Relaxed structures from a DFT study of the gas-phase ligand exchange Zn(C2H5)2 + AlH3 → ZnH(C2H5) + AlH2(C2H5)

They can include metastable forms and fragments. Learned potentials proposed many of the starting structures.

The products' complex (1 Al, 4 C, 13 H and 1 Zn atoms, singlet), relaxed in ωB97X-D3(BJ):
19
pbc="F F F"
Zn 0.076 0.943 -0.945
C -2.223 -0.492 1.336
H -2.855 -1.383 1.167
H -2.641 0 2.232
C -0.77 -0.92 1.599
H -0.338 -1.451 0.732
H -0.121 -0.051 1.81
H -0.669 -1.6 2.462
C 1.992 0.901 -1.334
H 2.481 1.751 -0.829
H 2.134 1.07 -2.416
C 2.66 -0.419 -0.918
H 2.562 -0.607 0.164
H 3.74 -0.426 -1.149
H 2.214 -1.285 -1.435
Al -2.32 0.71 -0.208
H -1.041 1.869 0.037
H -3.565 1.416 -0.884
H -1.316 -0.027 -1.42

The products' complex (1 Al, 4 C, 13 H and 1 Zn atoms, singlet), relaxed in ωB97X-D3(BJ):
19
pbc="F F F"
Zn -0.632 0.838 0.599
C -1.439 2.618 0.572
H -2.319 2.599 1.239
H -1.846 2.787 -0.441
C -0.498 3.766 0.965
H -1.005 4.746 0.931
H 0.374 3.83 0.292
H -0.103 3.642 1.987
C 1.249 -2.114 -1.029
H 1.138 -1.355 -1.825
H 2.339 -2.23 -0.886
C 0.636 -3.449 -1.483
H 0.757 -4.233 -0.716
H 1.097 -3.832 -2.41
H -0.446 -3.356 -1.676
Al 0.464 -1.439 0.63
H 0.971 0.196 0.934
H 0.396 -2.205 2.017
H -1.133 -0.809 0.303
